Relaxed point defects in SnCa3S4 (I4132)

Each is one defect in a periodic cell, named by the atoms that it adds and removes. Nearby atoms may have rearranged, and its site needn't be the most stable one. Unless it was free, the lattice is the bulk crystal's, which may come from another functional.

One interstitial Sn atom (Ca24S32Sn9, charge +2), loosely relaxed in r2SCAN+rVV10:
65
Lattice="0 0 -11.4441 0 11.4441 0 11.4441 0 0" pbc="T T T"
S 1.486 4.295 -10.077
Ca 4.307 4.267 -10.138
Ca 1.485 7.115 -10.072
S 4.338 7.103 -10.066
S 10.068 7.127 -10.085
S 1.474 9.935 -10.077
Ca 10.057 9.945 -10.062
S 4.378 1.337 -10.034
Ca 7.236 1.337 -10.029
S 10.068 1.324 -10.032
Sn 1.378 1.358 -9.952
S 7.162 4.28 -10.022
Sn 10.168 4.275 -9.96
Ca 7.192 7.145 -9.966
Ca 4.344 9.914 -9.98
S 7.2 9.941 -10.039
S 4.308 4.269 -7.305
S 1.459 1.443 -7.192
Ca 4.31 1.416 -7.218
S 7.236 1.36 -7.21
Ca 10.102 1.374 -7.235
S 10.036 4.187 -7.169
Ca 1.444 4.264 -7.228
Ca 7.164 4.272 -7.22
S 1.486 7.082 -7.207
Ca 4.307 7.133 -7.232
S 7.128 7.107 -7.17
Sn 10.076 7.121 -7.19
Ca 7.218 9.928 -7.237
Sn 1.455 9.953 -7.224
S 4.395 9.991 -7.178
S 10.042 10.002 -7.2
Sn 7.505 1.11 -4.636
S 4.181 1.558 -4.501
Ca 4.108 4.441 -4.54
S 7.122 4.433 -4.488
S 10.091 1.349 -4.376
Ca 1.465 1.414 -4.367
S 1.357 4.27 -4.367
Ca 9.986 4.269 -4.355
Sn 7.172 7.084 -4.407
S 4.24 7.192 -4.371
Sn 4.277 10.031 -4.403
S 7.344 10.029 -4.414
Ca 1.425 7.126 -4.338
S 10.054 7.093 -4.295
Ca 10.128 9.922 -4.34
S 1.491 9.983 -4.29
Ca 5.924 2.686 -2.759
S 1.461 1.346 -1.512
Ca 1.46 4.278 -1.508
S 10.082 4.279 -1.504
S 4.198 4.386 -1.546
S 1.471 7.111 -1.483
Ca 4.305 7.12 -1.485
Ca 10.109 7.145 -1.472
Ca 1.435 9.915 -1.463
Ca 7.23 9.926 -1.462
S 10.075 9.95 -1.484
Ca 10.091 1.347 -1.446
S 7.416 1.159 -1.261
S 7.239 7.104 -1.324
S 4.292 9.936 -1.336
Sn 4.033 1.075 -1.177
Sn 7.493 4.559 -1.145

One interstitial Sn atom (Ca24S32Sn9, charge +3, atomic moments summing to 0.7 μB), loosely relaxed in r2SCAN+rVV10:
65
Lattice="0 0 -11.4441 0 11.4441 0 11.4441 0 0" pbc="T T T"
Sn 1.78 1.773 -10.363
S 1.419 9.75 -10.271
Ca 9.802 9.841 -10.174
S 1.561 4.252 -10.063
Ca 1.416 7.059 -10.061
S 9.97 7.076 -10.1
Ca 4.256 9.956 -10.075
Ca 7.131 1.404 -9.987
S 4.28 1.454 -9.958
Ca 4.379 4.344 -10.011
Sn 9.902 4.297 -10.046
S 4.274 7.135 -10.013
Ca 7.111 7.131 -10.045
S 7.055 9.994 -10.039
S 9.927 1.298 -9.937
S 7.162 4.277 -9.95
Sn 0.527 11.441 -8.585
S 4.272 4.303 -7.154
Ca 4.385 7.097 -7.158
S 7.166 7.175 -7.22
S 4.28 9.982 -7.213
Ca 7.129 10.043 -7.184
S 9.92 10.161 -7.222
Ca 4.248 1.481 -7.096
S 7.049 1.452 -7.134
Ca 7.113 4.315 -7.126
Ca 1.414 4.382 -7.115
S 9.971 4.37 -7.073
Sn 9.899 7.144 -7.12
S 1.57 7.188 -7.111
Ca 9.799 1.603 -6.991
S 1.39 1.69 -6.901
Sn 1.78 9.669 -6.812
S 4.284 1.496 -4.283
Ca 7.137 1.452 -4.272
S 1.421 4.298 -4.29
Ca 4.286 4.32 -4.291
S 7.147 4.27 -4.309
Ca 10.002 4.308 -4.251
S 4.258 7.139 -4.286
Sn 7.148 7.122 -4.26
S 10.047 7.155 -4.289
S 1.38 9.973 -4.334
Ca 9.969 10.026 -4.334
S 7.166 10.071 -4.319
S 9.995 1.44 -4.22
Ca 1.403 1.476 -4.205
Ca 1.426 7.083 -4.226
Sn 4.439 9.97 -4.174
Sn 4.432 1.465 -1.549
Sn 7.148 4.324 -1.471
Ca 1.425 4.357 -1.502
Ca 9.997 7.128 -1.476
Ca 1.405 9.963 -1.52
Ca 7.136 9.986 -1.459
S 9.996 10 -1.501
S 7.166 1.365 -1.415
Ca 9.971 1.416 -1.39
S 1.382 1.469 -1.391
S 4.255 4.303 -1.434
S 10.048 4.28 -1.438
S 1.417 7.141 -1.439
Ca 4.28 7.122 -1.431
S 7.136 7.17 -1.419
S 4.285 9.946 -1.444

One interstitial Sn atom (Ca24S32Sn9, charge +1, atomic moments summing to 0.5 μB), loosely relaxed in r2SCAN+rVV10:
65
Lattice="0 0 -11.4441 0 11.4441 0 11.4441 0 0" pbc="T T T"
Ca 4.264 4.246 -10.126
S 1.434 4.292 -10.084
Sn 10.071 4.316 -10.052
Ca 1.476 7.109 -10.082
S 4.322 7.096 -10.078
S 10.073 7.149 -10.078
S 1.467 9.928 -10.081
Ca 10.044 9.949 -10.073
S 4.353 1.314 -10.018
Ca 7.214 1.331 -10.009
S 10.06 1.324 -10.035
Sn 1.373 1.372 -9.957
Ca 7.192 7.087 -10.042
Ca 4.342 9.907 -9.986
S 7.192 9.917 -10.033
S 7.002 4.171 -9.857
S 4.27 4.275 -7.275
S 7.228 1.349 -7.175
S 1.464 1.446 -7.191
Ca 4.316 1.427 -7.192
Ca 10.096 1.376 -7.24
S 10.026 4.189 -7.22
Ca 1.43 4.27 -7.242
Ca 7.142 4.272 -7.177
S 1.493 7.093 -7.215
Ca 4.317 7.125 -7.245
S 7.135 7.107 -7.234
Sn 10.042 7.11 -7.192
Sn 1.445 9.939 -7.232
Ca 7.213 9.918 -7.236
S 4.39 9.99 -7.179
S 10.035 10.001 -7.206
Sn 7.478 1.142 -4.594
Ca 4.135 4.427 -4.507
S 7.129 4.465 -4.477
S 10.104 1.328 -4.395
Ca 1.491 1.423 -4.367
S 4.247 1.578 -4.437
Ca 10.005 4.249 -4.399
S 1.386 4.276 -4.41
Sn 7.15 7.094 -4.375
S 4.236 7.193 -4.381
Sn 4.29 10.027 -4.395
S 7.329 10.056 -4.409
Ca 1.42 7.121 -4.342
S 10.055 7.084 -4.3
Ca 10.118 9.914 -4.341
S 1.487 9.982 -4.295
Ca 6.046 2.824 -2.617
S 10.261 4.158 -1.667
S 1.493 1.326 -1.523
Ca 10.113 1.334 -1.467
Ca 1.499 4.268 -1.531
S 4.183 4.411 -1.54
S 1.451 7.111 -1.489
Ca 4.295 7.131 -1.493
Ca 10.066 7.079 -1.468
S 7.14 7.219 -1.459
Ca 1.43 9.904 -1.467
Ca 7.226 9.944 -1.46
S 10.08 9.919 -1.49
S 4.28 9.954 -1.344
Sn 4.058 1.091 -1.203
S 7.447 1.139 -1.233
Sn 7.715 4.661 -0.943

S in place of one Ca atom (Ca23S33Sn8, charge -2), relaxed in r2SCAN+rVV10:
64
Lattice="0 0 -11.4441 0 11.4441 0 11.4441 0 0" pbc="T T T"
Sn 1.473 1.514 -10.091
Ca 1.466 7.112 -10.073
S 4.357 1.419 -9.971
Ca 7.186 1.45 -10.023
S 10 1.407 -9.996
Ca 4.246 4.295 -10.024
S 7.066 4.288 -9.968
Sn 10.116 4.307 -10.011
Ca 7.173 7.145 -10.046
S 4.322 7.157 -10.014
S 10.044 7.215 -10.043
S 1.468 9.958 -10.038
Ca 4.317 10.005 -10.023
S 7.188 10.026 -10.015
Ca 10.059 10.038 -10.02
S 1.489 4.332 -9.906
Ca 4.313 1.44 -7.159
S 7.182 1.437 -7.155
Ca 1.471 4.293 -7.185
S 4.355 4.289 -7.174
Ca 7.176 4.303 -7.154
S 1.504 7.142 -7.164
Ca 4.322 7.138 -7.164
S 7.142 7.168 -7.223
Sn 1.46 10.032 -7.17
S 4.378 10.012 -7.206
Ca 7.193 10.024 -7.155
Ca 10.049 1.449 -7.139
S 1.455 1.457 -7.106
S 10.032 4.263 -7.109
Sn 10.072 7.135 -7.133
S 10.005 10.071 -7.15
S 1.569 4.31 -4.518
S 10.04 1.427 -4.302
S 4.328 1.466 -4.348
Ca 7.202 1.455 -4.284
Ca 4.284 4.293 -4.307
S 7.17 4.261 -4.341
S 4.309 7.119 -4.292
S 1.431 10.013 -4.274
Sn 4.306 10.018 -4.279
Ca 10.061 10.03 -4.276
S 7.239 10.08 -4.298
Ca 1.455 1.52 -4.238
Ca 1.482 7.077 -4.235
Sn 7.192 7.113 -4.235
S 10.112 7.152 -4.24
Ca 10.197 4.28 -4.144
S 0.059 3.882 -1.667
S 1.582 1.183 -1.462
Sn 4.205 1.398 -1.442
S 7.284 1.436 -1.427
Ca 10.144 1.537 -1.432
Sn 6.812 4.233 -1.412
S 4.197 4.318 -1.437
S 9.499 4.478 -1.409
Ca 4.24 7.132 -1.426
S 1.46 7.225 -1.429
Ca 10.093 7.191 -1.427
S 7.122 7.26 -1.413
Ca 1.463 9.935 -1.429
S 4.347 9.961 -1.394
S 10.029 10.045 -1.425
Ca 7.193 10.056 -1.437

S in place of one Ca atom (Ca23S33Sn8, charge -4), loosely relaxed in r2SCAN+rVV10:
64
Lattice="0 0 -11.4441 0 11.4441 0 11.4441 0 0" pbc="T T T"
Sn 10.407 4.284 -10.461
Sn 1.411 1.875 -10.434
S 10.029 7.277 -10.086
S 9.974 1.377 -9.985
S 4.42 1.452 -9.992
Ca 7.208 1.492 -10.05
Ca 4.268 4.306 -9.992
S 7.044 4.326 -9.988
Ca 1.448 7.125 -10.012
Ca 7.176 7.149 -10.027
S 4.322 7.18 -9.987
S 1.47 9.898 -10.025
Ca 4.293 10.044 -10.043
S 7.179 10.034 -10.017
Ca 10.078 10.061 -10.025
S 1.63 4.491 -9.472
Ca 4.285 1.455 -7.189
Ca 10.069 1.495 -7.172
Ca 7.175 4.311 -7.186
Sn 10.074 7.067 -7.19
S 7.101 7.183 -7.201
S 4.365 10.024 -7.221
Ca 7.177 10.045 -7.169
Sn 1.442 10.078 -7.212
S 7.181 1.449 -7.15
S 4.346 4.3 -7.061
S 1.468 7.147 -7.059
Ca 4.279 7.142 -7.14
S 9.986 10.117 -7.147
S 1.452 1.454 -7.035
S 10.005 4.302 -7.019
Ca 1.435 4.278 -6.9
S 4.332 1.469 -4.371
S 7.107 4.275 -4.387
S 10.043 1.449 -4.296
Ca 1.459 1.45 -4.273
Ca 7.19 1.465 -4.273
Ca 10.036 4.313 -4.252
S 4.246 7.098 -4.258
Sn 7.155 7.117 -4.252
S 10.041 7.194 -4.279
S 1.413 9.932 -4.277
Ca 10.053 10.046 -4.29
S 7.231 10.086 -4.302
S 1.418 4.277 -4.213
Ca 4.222 4.275 -4.198
Ca 1.416 7.069 -4.194
Sn 4.244 10.006 -4.199
S 1.693 0.895 -1.661
S 9.447 4.519 -1.633
S 7.376 1.409 -1.44
Sn 4.223 1.538 -1.445
Ca 10.219 1.579 -1.444
S 3.959 4.251 -1.375
Sn 6.943 4.289 -1.41
Ca 4.198 7.028 -1.389
S 1.391 7.082 -1.401
Ca 10.011 7.187 -1.449
S 7.089 7.252 -1.395
Ca 1.447 9.767 -1.4
S 4.343 9.828 -1.408
S 10.022 10.043 -1.445
Ca 7.177 10.061 -1.429
S 0.59 3.487 -0.729

S in place of one Ca atom (Ca23S33Sn8, charge -1, atomic moments summing to 0.7 μB), loosely relaxed in r2SCAN+rVV10:
64
Lattice="0 0 -11.4441 0 11.4441 0 11.4441 0 0" pbc="T T T"
S 7.027 4.255 -10.088
Ca 1.477 7.13 -10.058
Ca 7.199 7.135 -10.064
S 10.071 7.222 -10.066
S 4.347 1.394 -9.972
Ca 7.188 1.417 -9.995
S 10.008 1.376 -9.977
Sn 1.485 1.465 -10.015
Ca 4.238 4.277 -10.004
Sn 10.306 4.262 -10.044
S 4.33 7.141 -10.029
S 1.485 9.973 -10.037
Ca 4.337 9.986 -10.015
S 7.199 10.016 -10.035
Ca 10.067 10.022 -9.987
S 1.504 4.328 -9.848
S 7.158 7.148 -7.253
Ca 4.325 1.433 -7.16
S 7.194 1.431 -7.161
S 4.354 4.282 -7.166
Ca 7.181 4.299 -7.176
S 10.035 4.251 -7.183
Ca 4.342 7.131 -7.174
Sn 10.08 7.174 -7.151
Sn 1.484 10.011 -7.164
S 4.378 10.005 -7.202
Ca 7.194 10.002 -7.156
Ca 10.061 1.445 -7.138
S 1.469 1.457 -7.117
Ca 1.476 4.302 -7.128
S 1.524 7.142 -7.148
S 10 10.065 -7.144
S 1.512 4.303 -4.414
S 7.151 4.256 -4.351
S 10.049 1.438 -4.292
Ca 1.467 1.496 -4.268
S 4.323 1.453 -4.349
Ca 7.196 1.461 -4.309
Ca 4.283 4.28 -4.314
S 4.312 7.106 -4.299
S 10.12 7.189 -4.28
S 1.448 10.028 -4.264
Sn 4.302 10.001 -4.304
Ca 10.068 10.038 -4.3
S 7.251 10.091 -4.289
Ca 10.164 4.289 -4.197
Ca 1.484 7.105 -4.232
Sn 7.192 7.095 -4.239
S 9.327 4.808 -1.615
S 1.547 1.268 -1.466
Sn 4.17 1.36 -1.45
Ca 10.137 1.363 -1.422
S 7.317 1.519 -1.415
S 11.173 3.848 -1.404
S 4.285 4.314 -1.429
Ca 4.25 7.14 -1.437
S 1.476 7.248 -1.422
S 7.123 7.227 -1.431
Ca 10.138 7.341 -1.436
Ca 1.484 9.969 -1.432
S 4.339 9.974 -1.389
Ca 7.168 10.036 -1.446
S 10.021 10.071 -1.421
Sn 6.831 4.112 -1.313

S in place of one Ca atom (Ca23S33Sn8, charge -3, atomic moments summing to 0.7 μB), loosely relaxed in r2SCAN+rVV10:
64
Lattice="0 0 -11.4441 0 11.4441 0 11.4441 0 0" pbc="T T T"
Sn 1.374 1.884 -10.45
Sn 10.351 4.301 -10.313
S 10.042 7.25 -10.075
S 4.38 1.447 -10.008
S 9.977 1.384 -9.994
Ca 7.189 1.47 -10.038
Ca 4.272 4.311 -9.971
S 7.042 4.312 -10.02
Ca 1.462 7.151 -10.021
S 4.325 7.183 -9.992
Ca 7.175 7.153 -10.024
S 1.463 9.95 -10.039
Ca 4.292 10.041 -10.028
S 7.179 10.03 -10.023
Ca 10.071 10.053 -10.023
S 1.628 4.488 -9.515
Ca 4.281 1.451 -7.196
S 7.175 1.452 -7.16
Ca 10.06 1.482 -7.164
Ca 7.176 4.309 -7.179
Sn 10.079 7.072 -7.159
S 7.109 7.175 -7.203
S 4.371 10.024 -7.211
Ca 7.186 10.04 -7.169
Sn 1.432 10.086 -7.218
S 1.444 1.464 -7.089
S 4.354 4.296 -7.079
S 1.473 7.144 -7.076
Ca 4.287 7.143 -7.143
S 9.994 10.106 -7.147
S 10.009 4.292 -7.004
Ca 1.445 4.286 -6.915
S 4.33 1.456 -4.376
S 7.11 4.268 -4.363
Ca 1.46 1.448 -4.3
S 10.044 1.441 -4.289
Ca 7.191 1.456 -4.287
S 4.265 7.097 -4.264
Sn 7.159 7.112 -4.255
S 1.416 9.95 -4.279
Sn 4.259 10.003 -4.258
Ca 10.052 10.033 -4.282
S 7.231 10.081 -4.304
S 1.436 4.273 -4.218
Ca 4.229 4.273 -4.234
Ca 10.058 4.292 -4.229
Ca 1.438 7.073 -4.2
S 10.06 7.162 -4.249
S 1.638 0.981 -1.643
Sn 4.228 1.408 -1.453
S 9.441 4.385 -1.549
S 7.315 1.428 -1.435
Ca 10.188 1.559 -1.436
S 4.151 4.284 -1.384
Sn 6.894 4.257 -1.381
S 1.421 7.114 -1.407
Ca 4.214 7.088 -1.397
Ca 10.045 7.141 -1.43
S 7.104 7.222 -1.393
Ca 1.447 9.812 -1.414
S 4.348 9.897 -1.399
Ca 7.188 10.045 -1.436
S 10.019 10.022 -1.435
S 0.457 3.664 -0.789

S in place of one Ca atom (Ca23S33Sn8, charge +1, atomic moments summing to 0.7 μB), relaxed in r2SCAN+rVV10:
64
Lattice="0 0 -11.4441 0 11.4441 0 11.4441 0 0" pbc="T T T"
S 1.597 4.209 -10.319
Ca 4.402 4.278 -10.06
Sn 9.928 4.288 -10.054
Ca 1.441 7.14 -10.107
S 10.017 7.188 -10.078
S 1.438 9.998 -10.051
S 4.337 1.407 -9.968
Ca 7.151 1.4 -9.987
S 9.966 1.38 -9.994
S 7.206 4.29 -10.009
S 4.293 7.126 -10.04
Ca 7.155 7.171 -10.026
Ca 4.322 9.989 -10.023
S 7.155 10.007 -10.031
Ca 9.991 10.008 -10.018
Sn 1.43 1.275 -9.863
Ca 4.314 1.43 -7.152
S 4.278 4.284 -7.209
S 1.465 7.081 -7.227
Ca 4.284 7.14 -7.184
S 7.107 7.159 -7.206
Sn 10.016 7.152 -7.164
S 4.326 10.006 -7.203
Ca 7.152 10.024 -7.166
S 9.979 10.061 -7.151
S 7.149 1.445 -7.149
Ca 9.982 1.436 -7.132
S 1.423 1.464 -7.143
Ca 1.422 4.288 -7.093
Ca 7.147 4.298 -7.148
S 10.006 4.253 -7.132
Sn 1.429 9.963 -7.107
S 1.428 4.293 -4.362
Ca 7.148 1.439 -4.315
Ca 1.418 1.519 -4.284
S 4.286 1.491 -4.332
S 10.01 1.454 -4.269
Ca 4.247 4.311 -4.306
S 7.151 4.267 -4.301
Ca 10.053 4.31 -4.287
Ca 1.43 7.113 -4.256
S 4.248 7.128 -4.317
Sn 7.152 7.199 -4.342
S 10.056 7.174 -4.271
Sn 4.29 10.021 -4.296
Ca 10.02 10.041 -4.284
S 7.197 10.063 -4.302
S 1.395 10.083 -4.224
Sn 7.153 4.424 -1.565
S 4.568 4.336 -1.466
S 9.739 4.324 -1.477
Ca 4.253 7.144 -1.452
Ca 10.059 7.164 -1.454
S 7.097 1.421 -1.433
Sn 4.377 1.465 -1.432
Ca 9.901 1.473 -1.421
S 1.261 1.725 -1.354
S 1.434 7.219 -1.437
S 7.155 7.158 -1.41
Ca 1.438 9.951 -1.432
S 4.298 9.99 -1.395
Ca 7.156 10.004 -1.441
S 10.026 10.066 -1.427
S 1.434 3.796 -0.946

S in place of one Sn atom (Ca24S33Sn7, charge +2), relaxed in r2SCAN+rVV10:
64
Lattice="0 0 -11.4441 0 11.4441 0 11.4441 0 0" pbc="T T T"
S 4.499 1.315 -10.052
Ca 7.191 1.338 -10.061
S 10.012 6.852 -10.064
S 9.939 1.653 -10.034
Ca 4.327 4.147 -10
Sn 9.783 4.207 -10.044
S 4.285 7.02 -10.002
Ca 1.479 7.235 -10.009
Ca 7.128 7.157 -10.049
S 1.426 9.948 -9.968
Ca 4.307 9.97 -10.035
S 7.232 9.959 -10.033
Ca 10.067 10.102 -10.023
S 0.929 4.326 -9.924
S 7.266 4.265 -9.944
S 1.778 2.459 -9.579
S 1.447 1.709 -7.641
S 9.981 4.249 -7.299
Sn 1.49 9.984 -7.284
Ca 4.359 1.397 -7.245
S 7.168 1.419 -7.173
Ca 9.961 1.419 -7.202
S 4.272 4.285 -7.184
S 7.154 7.133 -7.224
S 4.338 9.981 -7.231
Ca 7.162 10 -7.176
S 9.991 10.041 -7.197
Ca 7.121 4.272 -7.1
Ca 1.443 4.472 -7.056
Ca 4.343 7.15 -7.142
Sn 9.932 7.189 -7.115
S 1.521 7.274 -7.138
S 4.245 1.433 -4.452
S 10.069 1.44 -4.363
Ca 7.147 1.364 -4.314
Ca 4.274 4.241 -4.288
S 7.153 4.184 -4.301
S 1.379 4.281 -4.314
Ca 9.985 4.265 -4.309
S 4.258 7.056 -4.274
S 10.066 7.111 -4.262
Sn 4.243 10.01 -4.28
S 7.241 10.002 -4.315
Ca 10.057 10.007 -4.292
Ca 1.452 1.398 -4.214
Ca 1.448 7.188 -4.231
Sn 7.117 7.201 -4.239
S 1.422 10.004 -4.174
S 7.26 1.378 -1.48
S 1.431 1.456 -1.476
Sn 7.084 4.197 -1.545
Ca 1.401 4.253 -1.505
Sn 4.21 1.359 -1.373
Ca 10.076 1.393 -1.448
S 4.188 4.284 -1.378
S 1.411 7.096 -1.381
Ca 4.277 7.111 -1.417
S 7.144 7.173 -1.419
Ca 10.007 7.154 -1.447
S 4.289 9.924 -1.39
Ca 1.444 10.036 -1.355
Ca 7.162 9.999 -1.449
S 10.034 9.997 -1.391
S 9.994 4.265 -1.281

S in place of one Sn atom (Ca24S33Sn7, charge +1, atomic moments summing to 0.7 μB), relaxed in r2SCAN+rVV10:
64
Lattice="0 0 -11.4441 0 11.4441 0 11.4441 0 0" pbc="T T T"
S 4.511 1.296 -10.075
Ca 7.209 1.351 -10.063
S 10.017 7.071 -10.052
S 9.96 1.527 -10.034
Ca 4.28 4.17 -9.991
Sn 9.791 4.174 -10.039
S 4.279 7.048 -10.003
Ca 7.138 7.143 -10.048
Ca 1.455 7.247 -10.006
S 1.442 9.967 -9.967
Ca 4.31 9.964 -10.038
S 7.201 9.957 -10.034
Ca 10.051 10.044 -10.033
S 1.084 4.337 -9.946
S 7.134 4.256 -9.949
S 1.843 2.425 -9.502
S 1.421 1.681 -7.573
Ca 4.348 1.406 -7.257
Sn 1.471 9.984 -7.293
S 7.153 1.415 -7.172
Ca 9.95 1.413 -7.217
S 9.992 4.238 -7.206
S 4.264 4.289 -7.165
S 7.145 7.134 -7.225
Sn 9.932 7.177 -7.16
S 4.334 9.986 -7.23
Ca 7.159 9.998 -7.182
S 9.987 10.03 -7.19
Ca 7.125 4.272 -7.118
Ca 1.428 4.465 -7.059
Ca 4.337 7.149 -7.145
S 1.514 7.27 -7.135
S 4.248 1.436 -4.462
S 10.067 1.425 -4.368
Ca 7.152 1.371 -4.316
Ca 4.276 4.247 -4.285
S 7.145 4.189 -4.309
S 1.398 4.284 -4.311
Ca 9.99 4.266 -4.304
S 4.249 7.064 -4.273
Sn 4.244 10.008 -4.284
S 7.236 10.007 -4.317
Ca 10.054 10.005 -4.294
Ca 1.449 1.402 -4.224
S 10.057 7.124 -4.25
Ca 1.436 7.183 -4.23
Sn 7.138 7.186 -4.244
S 1.422 10.002 -4.174
S 7.261 1.38 -1.485
S 1.44 1.453 -1.483
Sn 7.11 4.2 -1.513
Ca 1.396 4.251 -1.497
Sn 4.216 1.367 -1.376
Ca 10.081 1.397 -1.434
S 4.19 4.284 -1.384
S 10.008 4.266 -1.401
S 1.416 7.102 -1.38
Ca 4.275 7.108 -1.414
Ca 10.01 7.149 -1.43
S 7.141 7.177 -1.42
S 4.288 9.922 -1.397
Ca 1.439 10.043 -1.355
Ca 7.165 10.002 -1.446
S 10.032 9.999 -1.419

Ca in place of one S atom (Ca25S31Sn8, charge +2), loosely relaxed in r2SCAN+rVV10:
64
Lattice="0 0 -11.4441 0 11.4441 0 11.4441 0 0" pbc="T T T"
Sn 1.825 1.873 -10.276
S 1.612 4.407 -10.095
S 10.013 7.144 -10.071
S 1.43 9.933 -10.091
Ca 9.889 9.919 -10.1
Ca 7.168 1.429 -10.007
S 4.373 1.5 -10.026
Sn 9.979 4.314 -10.03
Ca 4.414 4.384 -10.026
Ca 1.457 7.192 -10.021
S 4.321 7.179 -10.005
Ca 7.157 7.168 -10.023
Ca 4.277 10.007 -10.024
S 7.109 10.021 -10.008
S 9.938 1.36 -9.897
S 7.207 4.305 -9.949
Ca 0.472 0.251 -8.344
Ca 4.203 1.437 -7.157
Ca 1.431 4.255 -7.169
S 4.277 4.276 -7.169
Ca 4.369 7.095 -7.153
S 7.175 7.169 -7.196
S 4.371 9.952 -7.173
Ca 7.165 10.021 -7.154
S 9.937 10.215 -7.154
S 6.962 1.458 -7.126
Ca 7.106 4.344 -7.128
S 9.988 4.351 -7.071
S 1.556 7.09 -7.105
Sn 9.985 7.166 -7.126
Ca 9.605 1.62 -6.965
Sn 1.819 9.747 -6.735
Ca 1.411 1.431 -4.341
S 4.262 1.485 -4.344
S 1.434 4.259 -4.34
Ca 4.293 4.307 -4.306
S 7.158 4.265 -4.314
S 4.276 7.129 -4.279
Sn 7.178 7.135 -4.256
S 10.068 7.162 -4.268
Ca 10.016 10.035 -4.295
S 7.199 10.071 -4.281
Ca 7.11 1.448 -4.235
S 9.996 1.453 -4.238
Ca 10.021 4.315 -4.248
Ca 1.446 7.084 -4.228
S 1.421 9.949 -4.188
Sn 4.436 9.977 -4.154
S 1.431 1.488 -1.506
Sn 4.396 1.46 -1.54
Sn 7.175 4.327 -1.456
Ca 1.459 4.36 -1.509
S 7.213 1.388 -1.41
Ca 10.034 1.433 -1.373
S 4.287 4.327 -1.447
S 10.084 4.296 -1.434
Ca 4.303 7.15 -1.418
S 1.449 7.166 -1.423
S 7.167 7.188 -1.4
Ca 10.038 7.154 -1.449
Ca 1.439 10.014 -1.392
S 4.323 9.974 -1.395
Ca 7.175 10.009 -1.421
S 10.026 10.022 -1.446

Ca in place of one S atom (Ca25S31Sn8, charge +4), relaxed in r2SCAN+rVV10:
64
Lattice="0 0 -11.4441 0 11.4441 0 11.4441 0 0" pbc="T T T"
Ca 1.538 7.049 -10.301
Ca 9.738 10.295 -10.327
S 9.748 1.597 -10.214
Sn 9.958 4.402 -10.171
S 9.976 7.382 -10.243
S 1.304 9.972 -10.238
S 6.977 10.128 -10.187
Sn 1.441 1.465 -10.076
S 1.416 4.286 -10.132
Ca 4.223 4.363 -10.062
S 7.034 4.365 -10.078
S 4.3 7.212 -10.105
Ca 7.134 7.21 -10.061
Ca 4.145 10.052 -10.118
S 4.166 1.488 -10.041
Ca 6.978 1.538 -9.983
Ca 11.342 8.681 -8.316
S 1.558 7.016 -7.252
S 4.247 10.154 -7.258
S 7.047 1.537 -7.229
Ca 4.256 1.574 -7.198
Ca 9.901 1.559 -7.246
Ca 1.377 4.343 -7.227
Ca 7.005 4.329 -7.228
S 4.222 4.354 -7.227
Ca 4.233 7.194 -7.245
S 7.049 7.187 -7.201
Ca 7.033 10.129 -7.23
S 9.697 10.344 -7.249
S 1.403 1.533 -7.122
S 9.864 4.331 -7.05
Sn 9.631 6.854 -6.876
Sn 1.714 10.411 -6.887
Ca 7.081 1.574 -4.473
Ca 1.392 7.197 -4.455
Ca 9.888 10.128 -4.455
S 1.354 4.356 -4.36
Ca 4.192 4.369 -4.388
S 7.063 4.39 -4.371
S 4.229 7.18 -4.352
S 9.92 1.535 -4.292
Ca 1.385 1.568 -4.324
S 4.239 1.551 -4.337
Ca 9.953 4.33 -4.257
Sn 6.954 7.119 -4.321
S 9.974 7.178 -4.332
Sn 4.329 10.091 -4.251
S 1.307 10.151 -4.336
S 7.062 10.24 -4.289
S 1.392 7.2 -1.621
S 9.879 10.152 -1.626
S 1.685 1.485 -1.527
Sn 4.327 1.529 -1.545
Ca 10.226 1.537 -1.52
S 4.25 4.346 -1.502
S 10.041 4.349 -1.462
Ca 1.426 4.376 -1.545
Ca 4.213 7.168 -1.506
Ca 10.004 7.212 -1.526
Ca 7.057 9.783 -1.532
Ca 1.38 10.024 -1.536
S 4.249 10.003 -1.498
Sn 7.016 4.253 -1.435
S 7.097 6.892 -1.431

Ca in place of one S atom (Ca25S31Sn8, charge -2), loosely relaxed in r2SCAN+rVV10:
64
Lattice="0 0 -11.4441 0 11.4441 0 11.4441 0 0" pbc="T T T"
Ca 4.542 4.528 -10.243
S 1.468 4.518 -10.109
S 9.975 7.035 -10.064
S 1.274 9.771 -10.108
S 9.87 1.166 -9.989
S 4.593 1.369 -10.022
Ca 7.216 1.351 -9.986
Ca 7.143 7.143 -9.976
S 4.288 7.208 -10.026
Ca 9.909 9.823 -9.965
S 7.095 9.938 -9.989
S 7.217 4.27 -9.929
Sn 10.06 4.267 -9.941
Ca 1.412 7.154 -9.946
Ca 4.172 10.041 -9.885
Sn 0.95 0.796 -9.813
Ca 2.756 2.697 -8.885
S 4.267 4.235 -7.235
Ca 4.206 7.116 -7.152
S 7.034 7.052 -7.162
S 9.876 9.87 -7.151
Sn 1.42 0.904 -7.073
Ca 9.943 1.29 -7.103
S 7.187 1.352 -7.095
S 9.897 4.132 -7.067
Ca 7.123 4.225 -7.119
S 1.415 7.08 -7.109
Sn 10.077 7.235 -7.093
S 4.419 9.849 -7.112
Ca 7.15 9.898 -7.115
Ca 4.495 1.132 -6.956
Ca 1.182 4.369 -6.955
Sn 4.092 9.929 -4.385
Ca 4.246 4.245 -4.323
S 7.119 4.167 -4.299
Ca 9.974 4.219 -4.265
S 4.212 7.062 -4.305
Ca 1.4 7.158 -4.28
Sn 7.136 7.196 -4.311
S 7.261 9.968 -4.258
Ca 10.097 9.994 -4.334
Ca 7.185 1.338 -4.227
Ca 1.418 1.375 -4.248
S 4.334 1.449 -4.25
S 9.977 1.39 -4.214
S 1.39 4.29 -4.237
S 10.026 7.106 -4.236
S 1.431 9.918 -4.128
S 1.446 1.443 -1.59
Sn 7.18 4.22 -1.498
S 10.034 4.252 -1.45
S 4.243 4.394 -1.506
Ca 4.244 7.209 -1.46
Sn 4.191 1.349 -1.419
S 7.258 1.359 -1.4
Ca 10.076 1.358 -1.401
Ca 1.426 4.265 -1.437
S 1.408 7.121 -1.416
Ca 10.01 7.125 -1.432
S 7.122 7.169 -1.362
Ca 1.399 10.008 -1.404
Ca 7.13 9.988 -1.406
S 9.984 9.957 -1.41
S 4.256 10.003 -1.277
